Relaxed structures from a DFT study of interstitial O at the (103)[010] symmetric tilt grain boundary in C11b MoSi2

They can include metastable forms and reference structures, such as a clean host or a free molecule. Learned potentials proposed many of the starting structures, and made any amorphous part.

A slab (Mo60OSi120), relaxed in r2SCAN with the first 15 atoms held:
181
Lattice="8.0044 6.1925 0 -8.0044 6.1925 0 0 0 35.27" pbc="T T F"
Si -2.403 2.334 18.648
Si 0.799 2.334 18.648
Mo -4.004 4.343 18.646
Mo -0.802 4.343 18.646
Mo 2.4 4.343 18.646
Mo 5.601 4.343 18.646
Si -5.604 6.364 18.648
Si -2.403 6.364 18.648
Si 0.799 6.364 18.648
Si 4 6.364 18.648
Si 7.202 6.364 18.648
Si -4.004 8.526 18.648
Si -0.802 8.526 18.648
Si 2.4 8.526 18.648
Mo 0.799 10.535 18.646
O 2.403 6.926 5.603
Si 2.404 5.383 6.235
Si -2.481 3.839 6.45
Si 0.683 3.842 6.439
Si 4.124 3.841 6.439
Si -0.719 10.031 6.449
Si -7.273 6.053 6.547
Si -3.931 6.052 6.547
Si 2.403 10.2 6.55
Mo -0.836 1.849 6.619
Si -0.752 6.106 6.599
Si 5.556 6.106 6.601
Mo -5.602 8.015 6.597
Mo -2.363 8.041 6.62
Mo 0.895 8.045 6.611
Mo 3.909 8.045 6.612
Si -2.405 2.273 8.523
Si 0.809 2.273 8.502
Mo -4.003 4.349 8.539
Mo -0.803 4.356 8.519
Mo 2.402 4.35 8.546
Mo 5.608 4.356 8.52
Si -5.602 6.414 8.518
Si -2.397 6.411 8.539
Si 0.845 6.407 8.529
Si 3.959 6.407 8.53
Si 7.201 6.411 8.54
Si -4.008 8.465 8.502
Si -0.795 8.466 8.523
Mo 0.804 10.541 8.539
Si 2.401 8.474 8.556
Si -2.398 4.771 10.546
Si 0.794 4.763 10.534
Si 4.01 4.763 10.535
Si -0.802 10.964 10.546
Mo 0.799 0.627 10.579
Si -0.798 2.686 10.559
Si 2.402 2.684 10.559
Si -5.602 4.77 10.55
Mo -3.999 6.82 10.579
Mo -0.795 6.821 10.58
Mo 2.402 6.827 10.586
Mo 5.599 6.821 10.58
Si -2.403 8.879 10.559
Si 0.798 8.879 10.572
Si 4.006 8.879 10.572
Si -0.801 1.046 12.566
Mo -2.4 3.103 12.589
Mo 0.8 3.103 12.587
Mo 4.004 3.103 12.587
Si -4.001 5.16 12.594
Si -0.796 5.16 12.592
Si 2.402 5.155 12.591
Si 5.6 5.16 12.592
Si -5.602 7.238 12.566
Si -2.4 7.239 12.566
Si 0.799 7.239 12.572
Si 4.004 7.238 12.572
Mo -0.801 9.296 12.589
Mo 2.402 9.296 12.591
Si 0.8 11.353 12.594
Si 0.8 1.441 14.614
Si -4.001 3.527 14.59
Si -0.799 3.526 14.589
Si 2.402 3.526 14.588
Mo -5.603 5.583 14.612
Mo -2.401 5.583 14.612
Mo 0.801 5.583 14.613
Mo 4.003 5.583 14.613
Mo 7.204 5.583 14.612
Si -4.002 7.634 14.614
Si -0.801 7.634 14.616
Si 2.402 7.633 14.617
Si 5.604 7.634 14.616
Si -2.401 9.719 14.589
Si 0.8 9.719 14.59
Mo -0.799 1.863 16.63
Mo 2.403 1.863 16.629
Si -2.401 3.918 16.626
Si 0.801 3.918 16.625
Si 4.002 3.918 16.625
Si -7.204 5.997 16.627
Si -4.002 5.997 16.627
Si -0.8 5.996 16.627
Si 2.401 5.996 16.628
Si 5.603 5.996 16.627
Mo -2.4 8.055 16.63
Mo 0.801 8.055 16.63
Mo 4.004 8.055 16.63
Si -0.801 10.111 16.626
Si 2.401 10.111 16.626
Mo -0.805 1.863 20.661
Mo 2.397 1.863 20.661
Si -2.405 3.92 20.669
Si 0.797 3.92 20.669
Si 3.999 3.92 20.669
Si -7.207 5.998 20.668
Si -4.005 5.998 20.669
Si -0.803 5.998 20.669
Si 2.398 5.998 20.669
Si 5.6 5.998 20.669
Mo -2.406 8.055 20.661
Mo 0.796 8.055 20.662
Mo 3.997 8.055 20.662
Si -0.804 10.113 20.669
Si 2.398 10.113 20.669
Si 0.797 1.443 22.682
Si -4.006 3.525 22.705
Si -0.804 3.525 22.705
Si 2.398 3.525 22.705
Mo -5.607 5.585 22.684
Mo -2.405 5.585 22.684
Mo 0.797 5.585 22.684
Mo 3.999 5.585 22.684
Mo 7.201 5.585 22.684
Si -4.006 7.635 22.682
Si -0.804 7.635 22.682
Si 2.398 7.635 22.682
Si 5.6 7.635 22.682
Si -2.405 9.718 22.705
Si 0.797 9.718 22.705
Si -0.804 1.055 24.732
Mo -2.405 3.111 24.691
Mo 0.797 3.111 24.691
Mo 3.999 3.111 24.691
Si -4.006 5.169 24.706
Si -0.804 5.169 24.706
Si 2.398 5.169 24.706
Si 5.6 5.169 24.706
Si -5.606 7.248 24.732
Si -2.405 7.248 24.732
Si 0.797 7.248 24.732
Si 3.999 7.248 24.732
Mo -0.804 9.303 24.691
Mo 2.398 9.303 24.691
Si 0.797 11.362 24.706
Mo 0.796 0.643 26.742
Si -0.803 2.7 26.732
Si 2.399 2.7 26.732
Mo -4.006 6.835 26.742
Mo -0.805 6.835 26.742
Mo 2.397 6.835 26.742
Mo 5.599 6.835 26.742
Si -2.404 8.893 26.732
Si 0.798 8.893 26.732
Si 4 8.893 26.732
Si -5.605 4.751 26.759
Si -2.403 4.751 26.759
Si 0.798 4.751 26.759
Si 4 4.751 26.759
Si -0.802 10.943 26.759
Si -2.404 2.355 28.694
Si 0.797 2.355 28.694
Mo -4.002 4.315 28.66
Mo -0.8 4.315 28.66
Mo 2.402 4.315 28.66
Si -4.005 8.548 28.694
Si -0.804 8.548 28.694
Si 2.398 8.548 28.694
Mo -2.401 10.507 28.66
Mo 0.801 10.508 28.66
Si -5.606 6.347 28.776
Si -2.404 6.347 28.776
Si 0.798 6.347 28.776
Si 4 6.347 28.776
Si 7.202 6.347 28.776

A slab (Mo60OSi120), relaxed in r2SCAN with the first 15 atoms held:
181
Lattice="8.0044 6.1925 0 -8.0044 6.1925 0 0 0 35.27" pbc="T T F"
Si -2.403 2.334 18.648
Si 0.799 2.334 18.648
Mo -4.004 4.343 18.646
Mo -0.802 4.343 18.646
Mo 2.4 4.343 18.646
Mo 5.601 4.343 18.646
Si -5.604 6.364 18.648
Si -2.403 6.364 18.648
Si 0.799 6.364 18.648
Si 4 6.364 18.648
Si 7.202 6.364 18.648
Si -4.004 8.526 18.648
Si -0.802 8.526 18.648
Si 2.4 8.526 18.648
Mo 0.799 10.535 18.646
Si -2.406 3.867 6.497
Si 0.795 3.867 6.497
Si 3.997 3.867 6.497
Si -0.805 10.06 6.497
Si 2.396 10.06 6.497
Mo -0.802 1.835 6.613
Si -7.21 6.068 6.579
Si -4.008 6.068 6.579
Si -0.806 6.068 6.579
Si 2.396 6.069 6.579
Si 5.597 6.069 6.579
Mo -5.605 8.027 6.613
Mo -2.403 8.027 6.613
Mo 0.799 8.027 6.613
Mo 4 8.027 6.613
Si -2.406 2.271 8.514
Si 0.796 2.271 8.514
Mo -4.009 4.356 8.53
Mo -0.807 4.356 8.53
Mo 2.394 4.356 8.53
Mo 5.596 4.356 8.53
Si -5.608 6.413 8.541
Si -2.407 6.413 8.541
Si 0.795 6.413 8.541
Si 3.997 6.413 8.541
Si 7.199 6.413 8.541
Si -4.007 8.464 8.514
Si -0.805 8.464 8.514
Si 2.397 8.464 8.514
Mo 0.794 10.548 8.53
Si -5.609 4.768 10.541
Si -2.407 4.768 10.541
Si 0.795 4.768 10.541
Si 3.996 4.768 10.541
Si -0.806 10.96 10.541
Mo 0.794 0.631 10.582
Si -0.806 2.689 10.564
Si 2.396 2.689 10.564
Mo -4.008 6.824 10.582
Mo -0.806 6.824 10.582
Mo 2.395 6.824 10.582
Mo 5.597 6.824 10.582
Si -2.407 8.881 10.564
Si 0.795 8.881 10.564
Si 3.996 8.881 10.564
Si -0.806 1.048 12.57
Mo -2.407 3.104 12.588
Mo 0.795 3.104 12.588
Mo 3.996 3.104 12.588
Si -4.008 5.161 12.593
Si -0.806 5.161 12.593
Si 2.395 5.161 12.594
Si 5.597 5.161 12.594
Si -5.609 7.24 12.57
Si -2.407 7.24 12.57
Si 0.795 7.24 12.57
Si 3.996 7.24 12.57
Mo -0.806 9.297 12.588
Mo 2.395 9.297 12.588
Si 0.794 11.353 12.594
Si 0.795 1.442 14.616
Si -4.008 3.527 14.59
Si -0.806 3.527 14.59
Si 2.395 3.527 14.59
Mo -5.609 5.584 14.613
Mo -2.407 5.584 14.613
Mo 0.794 5.584 14.613
Mo 3.996 5.584 14.613
Mo 7.198 5.584 14.613
Si -4.008 7.635 14.616
Si -0.806 7.635 14.616
Si 2.395 7.635 14.616
Si 5.597 7.635 14.616
Si -2.407 9.72 14.59
Si 0.794 9.72 14.59
Mo -0.809 1.863 16.63
Mo 2.392 1.863 16.629
Si -2.407 3.919 16.627
Si 0.795 3.919 16.627
Si 3.997 3.919 16.626
Si -7.209 5.997 16.628
Si -4.008 5.997 16.628
Si -0.806 5.997 16.628
Si 2.396 5.997 16.628
Si 5.598 5.997 16.628
Mo -2.41 8.056 16.629
Mo 0.791 8.056 16.63
Mo 3.993 8.056 16.629
Si -0.806 10.111 16.627
Si 2.396 10.111 16.626
Mo -0.795 1.863 20.662
Mo 2.406 1.863 20.66
Si -2.399 3.92 20.67
Si 0.801 3.92 20.669
Si 4.005 3.919 20.668
Si -7.201 5.997 20.669
Si -4 5.997 20.671
Si -0.799 5.997 20.669
Si 2.403 5.998 20.668
Si 5.606 5.998 20.668
Mo -2.395 8.055 20.66
Mo 0.806 8.055 20.661
Mo 4.008 8.055 20.661
Si -0.797 10.113 20.669
Si 2.403 10.112 20.67
Si 0.806 1.443 22.683
Si -3.999 3.525 22.708
Si -0.797 3.525 22.708
Si 2.402 3.525 22.702
Mo -5.601 5.585 22.684
Mo -2.398 5.585 22.684
Mo 0.802 5.585 22.682
Mo 4.005 5.585 22.68
Mo 7.208 5.584 22.682
Si -4 7.63 22.684
Si -0.801 7.636 22.683
Si 2.403 7.636 22.682
Si 5.607 7.636 22.681
Si -2.397 9.717 22.702
Si 0.803 9.717 22.708
Si -0.795 1.06 24.727
Mo -2.396 3.108 24.694
Mo 0.808 3.11 24.693
Mo 4.005 3.115 24.687
Si -3.999 5.165 24.711
Si -0.799 5.167 24.71
Si 2.401 5.168 24.698
Si 5.609 5.168 24.698
Si -5.607 7.244 24.738
Si -2.391 7.244 24.738
Si 0.801 7.253 24.726
Si 4.005 7.252 24.722
Mo -0.802 9.302 24.693
Mo 2.402 9.301 24.694
Si 0.805 11.36 24.71
Si -0.793 2.7 26.733
Si 2.448 2.696 26.744
Si 0.808 4.754 26.749
Si 4.005 4.762 26.716
Mo -3.999 6.832 26.725
Mo 2.407 6.83 26.733
Mo 5.604 6.83 26.732
Si -2.442 8.888 26.743
Si 0.8 8.893 26.733
Si -0.802 10.946 26.75
Mo 0.8 0.645 26.753
Si -5.593 4.754 26.77
Si -2.405 4.754 26.77
Mo -0.793 6.838 26.751
Si 4.005 8.896 26.755
Si -2.328 2.341 28.724
Si 0.851 2.394 28.673
Mo -3.999 4.305 28.674
Mo -0.761 4.331 28.653
Mo 2.498 4.335 28.662
Mo 5.512 4.335 28.66
Si 4.006 6.489 28.722
Si 2.335 8.534 28.724
Si -0.845 8.587 28.671
Mo 0.768 10.523 28.653
Si -5.719 6.323 28.834
Si -2.277 6.323 28.834
Si 0.883 6.32 28.823
Si 7.127 6.321 28.822
Si -3.998 7.865 29.036
O 4.006 3.214 29.668
